Relaxed structures: P4/nmm BaHBr(101) on Pnnm RuSb2(010)

3 cells of BaHBr(101) on 6 of RuSb2(010), with [11-1] along [001]; the film is strained by −0.1% and −1.8% in the plane and +0.7% along its normal. The learned potential PET-MAD placed the film on the substrate, for up to three pairs of terminations. DFT then relaxed up to 6 Å on each side of the interface, with the rest of the substrate held and the rest of the film rigid, and the same atoms of each slab alone.

The interface (30 Ba, 30 Br, 30 H, 42 Ru and 84 Sb atoms), relaxed in r2SCAN+rVV10:
216
Lattice="-9.6037 0 0 -3.2012 -11.9198 0 0 0 56" pbc="T T F"
Sb -11.205 -7.82 6.86
Sb -8.004 -7.82 6.86
Sb -4.803 -7.82 6.86
Sb -8.004 -1.86 6.86
Sb -4.803 -1.86 6.86
Sb -1.602 -1.86 6.86
Ru -9.602 -6.045 7.998
Ru -6.401 -6.045 7.998
Ru -3.2 -6.045 7.998
Ru -9.602 -0.085 7.998
Ru -6.401 -0.085 7.998
Ru -3.2 -0.085 7.998
Sb -11.202 -10.043 8.775
Sb -8 -10.043 8.775
Sb -4.799 -10.043 8.775
Sb -8 -4.083 8.775
Sb -4.799 -4.083 8.775
Sb -1.598 -4.083 8.775
Sb -9.605 -7.058 10.302
Sb -6.404 -7.058 10.302
Sb -3.203 -7.058 10.302
Sb -9.605 -1.098 10.302
Sb -6.404 -1.098 10.302
Sb -3.203 -1.098 10.302
Ru -11.207 -8.95 11.217
Ru -8.006 -8.95 11.217
Ru -4.805 -8.95 11.217
Ru -8.006 -2.99 11.217
Ru -4.805 -2.99 11.217
Ru -1.604 -2.99 11.217
Sb -9.604 -10.835 12.169
Sb -6.403 -10.835 12.169
Sb -3.201 -10.835 12.169
Sb -9.604 -4.875 12.169
Sb -6.403 -4.875 12.169
Sb -3.201 -4.875 12.169
Sb -11.204 -7.855 13.621
Sb -8.003 -7.855 13.621
Sb -4.802 -7.855 13.621
Sb -8.003 -1.895 13.621
Sb -4.802 -1.895 13.621
Sb -1.601 -1.895 13.621
Ru -9.604 -5.96 14.569
Ru -6.402 -5.96 14.569
Ru -3.201 -5.96 14.569
Ru -6.403 0 14.569
Ru -3.201 0 14.569
Ru 0 0 14.569
Sb -11.204 -10.025 15.517
Sb -8.003 -10.025 15.517
Sb -4.802 -10.025 15.517
Sb -8.003 -4.065 15.517
Sb -4.802 -4.065 15.517
Sb -1.601 -4.065 15.517
Sb -9.604 -7.045 16.969
Sb -6.403 -7.045 16.969
Sb -3.201 -7.045 16.969
Sb -9.604 -1.085 16.969
Sb -6.403 -1.085 16.969
Sb -3.201 -1.085 16.969
Ru -11.204 -8.94 17.917
Ru -8.003 -8.94 17.917
Ru -4.802 -8.94 17.917
Ru -8.003 -2.98 17.917
Ru -4.802 -2.98 17.917
Ru -1.601 -2.98 17.917
Sb -9.604 -10.835 18.865
Sb -6.403 -10.835 18.865
Sb -3.201 -10.835 18.865
Sb -9.604 -4.875 18.865
Sb -6.403 -4.875 18.865
Sb -3.201 -4.875 18.865
Sb -11.204 -7.855 20.317
Sb -8.003 -7.855 20.317
Sb -4.802 -7.855 20.317
Sb -8.003 -1.895 20.317
Sb -4.802 -1.895 20.317
Sb -1.601 -1.895 20.317
Ru -9.604 -5.96 21.265
Ru -6.402 -5.96 21.265
Ru -3.201 -5.96 21.265
Ru -6.403 0 21.265
Ru -3.201 0 21.265
Ru 0 0 21.265
Sb -11.204 -10.025 22.213
Sb -8.003 -10.025 22.213
Sb -4.802 -10.025 22.213
Sb -8.003 -4.065 22.213
Sb -4.802 -4.065 22.213
Sb -1.601 -4.065 22.213
Sb -9.604 -7.045 23.666
Sb -6.403 -7.045 23.666
Sb -3.201 -7.045 23.666
Sb -9.604 -1.085 23.666
Sb -6.403 -1.085 23.666
Sb -3.201 -1.085 23.666
Ru -11.213 -8.939 24.645
Ru -4.783 -8.928 24.629
Ru -7.994 -2.971 24.635
Ru -4.809 -2.967 24.595
Ru -1.594 -2.965 24.606
Ru -8.008 -8.928 24.654
Sb -9.595 -10.825 25.532
Sb -6.394 -10.804 25.541
Sb -9.589 -4.844 25.548
Sb -3.203 -4.84 25.491
Sb -3.219 -10.842 25.555
Sb -6.404 -4.871 25.555
Sb -11.206 -7.697 26.926
Sb -4.781 -1.833 26.94
Sb -4.791 -7.856 27.043
Sb -1.613 -1.867 26.986
Sb -7.992 -7.841 27.094
Sb -7.984 -1.897 27.065
Ru -3.211 -5.852 27.796
Ru -9.518 -11.864 27.865
Ru -3.244 -11.894 27.914
Ru -6.417 -11.825 27.851
Ru -9.616 -5.862 27.894
Ru -6.368 -5.902 27.898
Sb -11.19 -10.047 28.627
Sb -4.779 -3.974 28.775
Sb -1.662 -3.994 28.887
Sb -4.801 -10.023 28.992
Sb -7.957 -4.045 28.996
Sb -7.985 -10.099 29.095
Br -9.876 -6.927 30.262
H -11.193 -9.858 30.431
Br -9.783 -0.997 30.368
Br -5.986 -6.844 30.55
H -4.91 -1.598 31.388
H -2.922 -5.42 31.544
Ba -6.982 -0.265 31.727
Ba -3.024 -7.86 31.773
Ba -4.977 -4.085 32.118
Ba -2.809 -0.4 32.224
Ba -10.306 -4.37 32.275
Ba -8.18 -8.35 32.438
H -8.158 -10.928 32.952
H -2.792 -2.905 33.046
H -10.385 -6.92 33.162
Br -5.278 -9.378 33.68
Br -7.489 -5.389 33.782
Br -9.496 -1.427 33.806
Br -11.064 -9.911 34.09
Br -3.676 -5.968 34.521
Br -5.794 -1.928 34.462
H -10.368 -4.398 35.028
H -2.873 -0.397 34.967
H -8.211 -8.388 35.062
Ba -8.208 -10.924 35.736
Ba -2.842 -2.955 35.75
Ba -10.348 -6.939 35.755
Ba -3.996 -11.232 36.229
Ba -6.13 -7.259 36.229
Ba -8.264 -3.286 36.229
H -6.118 -9.802 36.972
H -8.252 -5.829 36.972
H -0.782 -1.855 36.972
Br -3.23 -8.275 37.594
Br -5.364 -4.302 37.594
Br -7.498 -0.329 37.594
Br -9.048 -8.804 38.28
Br -1.579 -4.831 38.28
Br -3.713 -0.858 38.28
H -4.027 -11.24 38.909
H -6.161 -7.267 38.909
H -8.295 -3.294 38.909
Ba -6.15 -9.816 39.65
Ba -8.284 -5.842 39.65
Ba -0.814 -1.869 39.65
Ba -11.546 -10.14 40.104
Ba -4.077 -6.167 40.104
Ba -6.211 -2.194 40.104
H -4.065 -8.71 40.848
H -6.199 -4.737 40.848
H -8.333 -0.763 40.848
Br -8.646 -11.157 41.47
Br -10.78 -7.183 41.47
Br -3.311 -3.21 41.47
Br -4.861 -11.686 42.156
Br -6.995 -7.712 42.156
Br -9.13 -3.739 42.156
H -11.577 -10.148 42.785
H -4.108 -6.175 42.785
H -6.242 -2.202 42.785
Ba -4.097 -8.724 43.525
Ba -6.231 -4.75 43.525
Ba -8.365 -0.777 43.525
Ba -9.493 -9.049 43.98
Ba -2.024 -5.075 43.98
Ba -4.158 -1.102 43.98
H -9.473 -11.593 44.705
H -11.607 -7.619 44.705
H -4.138 -3.646 44.705
Br -6.6 -10.059 45.368
Br -8.734 -6.086 45.368
Br -1.264 -2.113 45.368
Br -12.39 -10.587 45.962
Br -4.92 -6.614 45.962
Br -7.054 -2.641 45.962
H -9.527 -9.063 46.777
H -2.057 -5.09 46.777
H -4.191 -1.117 46.777
Ba -9.516 -11.614 47.357
Ba -11.65 -7.641 47.357
Ba -4.181 -3.668 47.357
Ba -5.214 -11.868 47.943
Ba -7.348 -7.894 47.943
Ba -9.483 -3.921 47.943
H -7.473 -10.524 48.572
H -9.608 -6.55 48.572
H -2.138 -2.577 48.572
Br -4.432 -8.89 49.165
Br -6.567 -4.917 49.165
Br -8.701 -0.944 49.165

The strained slab of P4/nmm BaHBr(101) alone (30 Ba, 30 Br and 30 H atoms), relaxed in r2SCAN+rVV10:
90
Lattice="-9.6037 0 0 -3.2012 -11.9198 0 0 0 32" pbc="T T F"
Br -3.65 -11.071 6.726
Br -5.784 -7.097 6.726
Br -7.918 -3.124 6.726
H -10.197 -9.434 7.307
H -2.727 -5.461 7.306
H -4.861 -1.488 7.305
Ba -2.88 -8.101 7.931
Ba -5.013 -4.127 7.93
Ba -7.148 -0.154 7.93
Ba -8.173 -8.354 8.517
Ba -10.307 -4.381 8.517
Ba -2.838 -0.408 8.517
H -8.158 -10.904 9.08
H -10.293 -6.931 9.081
H -2.823 -2.958 9.081
Br -5.3 -9.381 9.911
Br -7.434 -5.408 9.911
Br -9.568 -1.435 9.911
Br -11.09 -9.914 10.493
Br -3.621 -5.94 10.493
Br -5.755 -1.967 10.493
H -8.217 -8.38 11.161
H -10.351 -4.407 11.161
H -2.882 -0.433 11.161
Ba -8.198 -10.925 11.882
Ba -10.333 -6.952 11.882
Ba -2.863 -2.979 11.882
Ba -3.981 -11.235 12.358
Ba -6.116 -7.261 12.358
Ba -8.25 -3.288 12.358
H -6.104 -9.804 13.101
H -8.238 -5.831 13.101
H -0.768 -1.858 13.101
Br -3.215 -8.278 13.723
Br -5.349 -4.304 13.723
Br -7.484 -0.331 13.723
Br -9.034 -8.807 14.409
Br -1.564 -4.833 14.409
Br -3.699 -0.86 14.409
H -4.013 -11.243 15.038
H -6.147 -7.269 15.038
H -8.281 -3.296 15.038
Ba -6.135 -9.818 15.779
Ba -8.27 -5.845 15.779
Ba -0.8 -1.871 15.779
Ba -11.532 -10.143 16.233
Ba -4.063 -6.17 16.233
Ba -6.197 -2.196 16.233
H -4.051 -8.712 16.977
H -6.185 -4.739 16.977
H -8.319 -0.766 16.977
Br -8.632 -11.159 17.599
Br -10.766 -7.186 17.599
Br -3.296 -3.212 17.599
Br -4.847 -11.688 18.285
Br -6.981 -7.715 18.285
Br -9.115 -3.741 18.285
H -11.563 -10.151 18.913
H -4.094 -6.177 18.913
H -6.228 -2.204 18.913
Ba -4.082 -8.726 19.654
Ba -6.217 -4.753 19.654
Ba -8.351 -0.779 19.654
Ba -9.479 -9.051 20.108
Ba -2.01 -5.077 20.108
Ba -4.144 -1.104 20.108
H -9.459 -11.595 20.833
H -11.593 -7.622 20.833
H -4.123 -3.648 20.833
Br -6.586 -10.062 21.496
Br -8.72 -6.088 21.496
Br -1.25 -2.115 21.496
Br -12.375 -10.59 22.09
Br -4.906 -6.617 22.09
Br -7.04 -2.643 22.09
H -9.513 -9.066 22.906
H -2.043 -5.092 22.906
H -4.177 -1.119 22.906
Ba -9.502 -11.617 23.486
Ba -11.636 -7.644 23.486
Ba -4.166 -3.67 23.486
Ba -5.2 -11.87 24.071
Ba -7.334 -7.897 24.071
Ba -9.468 -3.923 24.071
H -7.459 -10.526 24.7
H -9.593 -6.553 24.7
H -2.124 -2.579 24.7
Br -4.418 -8.892 25.294
Br -6.552 -4.919 25.294
Br -8.686 -0.946 25.294
